Relaxed structures: P42/mnm CoF2(100) on Pnma LaGaO3(100)

3 cells of CoF2(100) on 1 of LaGaO3(100), with [01-1] along [001]; the film is strained by −0.1% and −3.0% in the plane and +2.4% along its normal. The learned potential PET-MAD placed the film on the substrate, for up to three pairs of terminations. DFT then relaxed up to 6 Å on each side of the interface, with the rest of the substrate held and the rest of the film rigid, and the same atoms of each slab alone.

The interface (24 Co, 48 F, 14 Ga, 14 La and 42 O atoms), relaxed in r2SCAN+rVV10:
142
Lattice="5.5103 0 0 0 7.7711 0 0 0 51.2" pbc="T T F"
O 1.026 3.901 6.719
O 4.745 7.749 6.673
O 2.537 1.768 7.626
La 0.128 1.846 7.701
Ga 2.582 3.889 7.738
O 2.949 5.832 7.665
Ga 3.117 7.728 7.655
La 0.034 5.755 7.755
O 4.255 3.638 8.683
O 1.3 7.517 9.055
O 4.018 0.18 9.277
O 1.591 4.049 9.367
La 2.779 1.924 10.361
O 5.134 5.769 10.398
O 0.307 1.94 10.452
Ga 0.008 3.883 10.481
La 2.716 5.895 10.514
Ga 5.49 7.729 10.47
O 3.98 3.593 11.653
O 4.046 0.281 11.801
O 1.233 4.173 11.98
O 1.233 7.484 11.98
La 5.482 1.943 13.085
Ga 2.755 0 13.207
Ga 2.755 3.886 13.207
O 3.137 5.828 13.157
O 2.374 1.943 13.256
La 0.028 5.828 13.328
O 4.277 0.287 14.433
O 4.277 3.599 14.433
O 1.522 4.173 14.726
O 1.522 7.484 14.726
La 2.784 1.943 15.83
O 5.129 5.828 15.902
Ga 0 0 15.952
O 0.382 1.943 16.002
Ga 0 3.886 15.952
La 2.727 5.828 16.074
O 3.988 0.287 17.178
O 3.988 3.599 17.178
O 1.233 4.173 17.471
O 1.233 7.484 17.471
La 5.482 1.943 18.576
O 3.137 5.828 18.648
Ga 2.755 0 18.697
O 2.374 1.943 18.747
Ga 2.755 3.886 18.697
La 0.028 5.828 18.819
O 4.313 3.741 19.886
O 4.14 0.146 20.089
O 1.41 7.438 20.084
O 1.573 4.188 20.252
O 0.315 1.951 21.152
La 2.767 1.933 21.35
Ga 0.046 3.827 21.438
La 2.829 5.903 21.424
Ga 0.082 0.07 21.467
O 5.34 5.826 21.596
O 4.037 3.509 22.62
O 1.617 0.186 22.674
O 4.321 0.294 23.004
O 1.286 3.732 23.075
O 2.889 5.825 23.77
La 0.117 5.835 24.088
La 0.051 1.97 24.223
Ga 2.936 3.904 24.173
Ga 2.776 7.751 24.275
O 2.786 1.941 24.801
O 4.548 4.121 25.222
O 1.176 7.508 25.235
F 4.099 7.172 25.747
F 1.943 4.248 25.856
F 0.281 1.866 26.518
Co 2.261 2.351 26.775
Co 4.028 4.891 26.889
Co 0.454 7.621 26.986
F 0.196 5.725 27.672
F 2.193 0.602 27.786
F 3.812 3.137 27.813
F 2.966 5.784 28.264
F 1.237 3.152 28.416
F 4.901 0.475 28.511
Co 5.045 2.379 29.23
Co 1.333 4.973 29.221
Co 3.176 7.573 29.296
F 5.161 4.23 30.113
F 1.492 6.79 30.127
F 3.391 1.625 30.191
F 0.621 1.617 30.723
F 2.427 4.23 30.725
F 4.264 6.787 30.747
Co 2.265 2.388 31.635
Co 4.102 4.978 31.635
Co 0.428 7.569 31.635
F 2.068 0.584 32.567
F 3.905 3.174 32.567
F 0.232 5.764 32.567
F 4.824 0.584 33.074
F 1.15 3.174 33.074
F 2.987 5.764 33.074
Co 5.02 2.388 34.006
Co 1.347 4.978 34.006
Co 3.183 7.569 34.006
F 3.38 1.602 34.938
F 5.216 4.192 34.938
F 1.543 6.783 34.938
F 0.625 1.602 35.445
F 2.461 4.192 35.445
F 4.298 6.783 35.445
Co 2.265 2.388 36.377
Co 4.102 4.978 36.377
Co 0.428 7.569 36.377
F 2.068 0.584 37.31
F 3.905 3.174 37.31
F 0.232 5.764 37.31
F 4.824 0.584 37.817
F 1.15 3.174 37.817
F 2.987 5.764 37.817
Co 5.02 2.388 38.749
Co 1.347 4.978 38.749
Co 3.183 7.569 38.749
F 3.347 1.627 39.646
F 5.184 4.217 39.646
F 1.51 6.808 39.646
F 0.591 1.631 40.248
F 2.427 4.221 40.248
F 4.264 6.811 40.248
Co 2.271 2.387 41.139
Co 4.108 4.977 41.139
Co 0.434 7.567 41.139
F 2.147 0.53 41.998
F 3.983 3.12 41.998
F 0.31 5.71 41.998
F 4.942 0.502 42.698
F 1.269 3.093 42.698
F 3.105 5.683 42.698
Co 4.985 2.413 43.559
Co 1.312 5.004 43.559
Co 3.149 7.594 43.559
F 3.578 1.463 44.505
F 5.415 4.054 44.505
F 1.741 6.644 44.505

The strained slab of P42/mnm CoF2(100) alone (24 Co and 48 F atoms), relaxed in r2SCAN+rVV10:
72
Lattice="5.5103 0 0 0 7.7711 0 0 0 32" pbc="T T F"
F 0.858 1.442 6.683
F 2.695 4.032 6.682
F 4.532 6.622 6.682
Co 2.284 2.378 7.63
Co 4.121 4.968 7.63
Co 0.447 7.559 7.63
F 2.224 0.477 8.499
F 4.061 3.066 8.498
F 0.389 5.656 8.498
F 4.946 0.501 9.194
F 1.272 3.091 9.195
F 3.109 5.681 9.194
Co 5.075 2.354 10.056
Co 1.402 4.944 10.056
Co 3.239 7.534 10.056
F 3.395 1.597 10.948
F 5.232 4.188 10.948
F 1.559 6.778 10.948
F 0.643 1.594 11.547
F 2.481 4.183 11.546
F 4.317 6.774 11.546
Co 2.312 2.358 12.444
Co 4.149 4.948 12.444
Co 0.475 7.539 12.444
F 2.115 0.554 13.376
F 3.952 3.144 13.376
F 0.279 5.734 13.376
F 4.871 0.554 13.883
F 1.197 3.144 13.883
F 3.034 5.734 13.883
Co 5.067 2.358 14.815
Co 1.394 4.948 14.815
Co 3.23 7.539 14.815
F 3.427 1.572 15.748
F 5.264 4.162 15.748
F 1.59 6.753 15.748
F 0.672 1.572 16.255
F 2.508 4.162 16.255
F 4.345 6.753 16.255
Co 2.312 2.358 17.187
Co 4.149 4.948 17.187
Co 0.475 7.539 17.187
F 2.115 0.554 18.119
F 3.952 3.144 18.119
F 0.279 5.734 18.119
F 4.871 0.554 18.626
F 1.197 3.144 18.626
F 3.034 5.734 18.626
Co 5.067 2.358 19.558
Co 1.394 4.948 19.558
Co 3.23 7.539 19.558
F 3.394 1.597 20.456
F 5.231 4.187 20.456
F 1.558 6.778 20.456
F 0.638 1.601 21.057
F 2.474 4.191 21.057
F 4.311 6.781 21.057
Co 2.318 2.357 21.949
Co 4.155 4.947 21.949
Co 0.481 7.537 21.949
F 2.193 0.5 22.807
F 4.03 3.09 22.807
F 0.357 5.68 22.807
F 4.989 0.472 23.507
F 1.315 3.063 23.507
F 3.152 5.653 23.507
Co 5.032 2.383 24.368
Co 1.359 4.974 24.368
Co 3.196 7.564 24.368
F 3.625 1.433 25.315
F 5.462 4.024 25.315
F 1.788 6.614 25.315

The interface (24 Co, 48 F, 14 Ga, 14 La and 42 O atoms), relaxed in r2SCAN+rVV10:
142
Lattice="5.5103 0 0 0 7.7711 0 0 0 51.2" pbc="T T F"
O 1.032 3.967 6.67
O 1.028 7.688 6.67
La 0.16 1.944 7.516
O 3.164 5.83 7.522
O 2.596 1.939 7.698
Ga 2.615 3.963 7.711
La 0.061 5.83 7.733
Ga 2.613 7.696 7.71
O 4.293 0.219 8.771
O 4.291 3.667 8.767
O 1.589 4.148 9.304
O 1.587 7.505 9.303
La 2.841 1.942 10.226
O 0.347 1.943 10.367
Ga 5.508 3.898 10.385
O 5.153 5.828 10.376
Ga 5.508 7.759 10.386
La 2.749 5.828 10.579
O 4.005 0.286 11.63
O 4.006 3.598 11.63
O 1.233 4.173 11.931
O 1.233 7.484 11.931
La 5.482 1.943 13.036
O 3.137 5.828 13.108
Ga 2.755 0 13.157
O 2.374 1.943 13.207
Ga 2.755 3.886 13.157
La 0.028 5.828 13.279
O 4.277 0.287 14.383
O 4.277 3.599 14.383
O 1.522 4.173 14.677
O 1.522 7.484 14.677
La 2.784 1.943 15.781
Ga 0 0 15.903
Ga 0 3.886 15.903
O 5.129 5.828 15.853
O 0.382 1.943 15.952
La 2.727 5.828 16.024
O 3.988 0.287 17.129
O 3.988 3.599 17.129
O 1.233 4.173 17.422
O 1.233 7.484 17.422
La 5.482 1.943 18.526
Ga 2.755 0 18.648
Ga 2.755 3.886 18.648
O 3.137 5.828 18.598
O 2.374 1.943 18.698
La 0.028 5.828 18.77
O 4.305 3.616 19.842
O 4.22 0.291 19.948
O 1.483 7.512 20.105
O 1.557 4.133 20.205
La 2.781 1.96 21.313
O 5.191 5.845 21.297
Ga 0.034 0.018 21.376
Ga 5.51 3.902 21.379
O 0.316 1.963 21.472
La 2.735 5.83 21.501
O 3.95 3.808 22.542
O 4.191 0.114 22.819
O 1.385 7.46 22.775
O 1.182 4.195 23.006
O 2.448 1.984 23.744
La 5.462 2.022 24.019
Ga 2.717 0.08 24.117
La 5.427 5.881 24.055
Ga 2.81 3.863 24.196
O 2.933 5.846 24.291
O 4.446 3.706 25.192
F 0.955 0.278 25.329
O 3.582 0.474 25.735
F 1.605 3.35 25.78
F 0.058 5.896 26.368
Co 2.097 1.376 26.753
Co 5.356 3.937 26.931
Co 3.765 6.688 26.873
F 0.292 2.077 27.628
F 3.709 4.863 27.761
F 2.065 7.364 27.808
F 3.063 2.239 28.249
F 1.009 4.653 28.439
F 4.761 7.376 28.458
Co 4.688 1.448 29.241
Co 0.943 6.571 29.238
Co 2.753 4.007 29.258
F 0.817 0.657 30.142
F 4.481 3.275 30.116
F 2.594 5.82 30.18
F 3.564 0.681 30.726
F 1.703 3.227 30.733
F 5.37 5.831 30.735
Co 1.881 1.424 31.632
Co 0.045 4.015 31.632
Co 3.718 6.605 31.632
F 0.241 2.21 32.564
F 3.915 4.801 32.564
F 2.078 7.391 32.564
F 2.996 2.21 33.071
F 1.159 4.801 33.071
F 4.833 7.391 33.071
Co 4.637 1.424 34.003
Co 2.8 4.015 34.003
Co 0.963 6.605 34.003
F 0.767 0.638 34.935
F 4.44 3.229 34.935
F 2.603 5.819 34.935
F 3.522 0.638 35.442
F 1.685 3.229 35.442
F 5.359 5.819 35.442
Co 1.881 1.424 36.374
Co 0.045 4.015 36.374
Co 3.718 6.605 36.374
F 0.241 2.21 37.306
F 3.915 4.801 37.306
F 2.078 7.391 37.306
F 2.996 2.21 37.813
F 1.159 4.801 37.813
F 4.833 7.391 37.813
Co 4.637 1.424 38.746
Co 2.8 4.015 38.746
Co 0.963 6.605 38.746
F 0.799 0.663 39.643
F 4.473 3.254 39.643
F 2.636 5.844 39.643
F 3.556 0.667 40.245
F 1.719 3.257 40.245
F 5.393 5.848 40.245
Co 1.875 1.423 41.136
Co 0.038 4.014 41.136
Co 3.712 6.604 41.136
F 0.163 2.156 41.995
F 3.837 4.747 41.995
F 2 7.337 41.995
F 2.878 2.129 42.695
F 1.041 4.719 42.695
F 4.715 7.31 42.695
Co 4.671 1.45 43.556
Co 2.835 4.04 43.556
Co 0.998 6.63 43.556
F 0.569 0.5 44.502
F 4.242 3.09 44.502
F 2.405 5.68 44.502
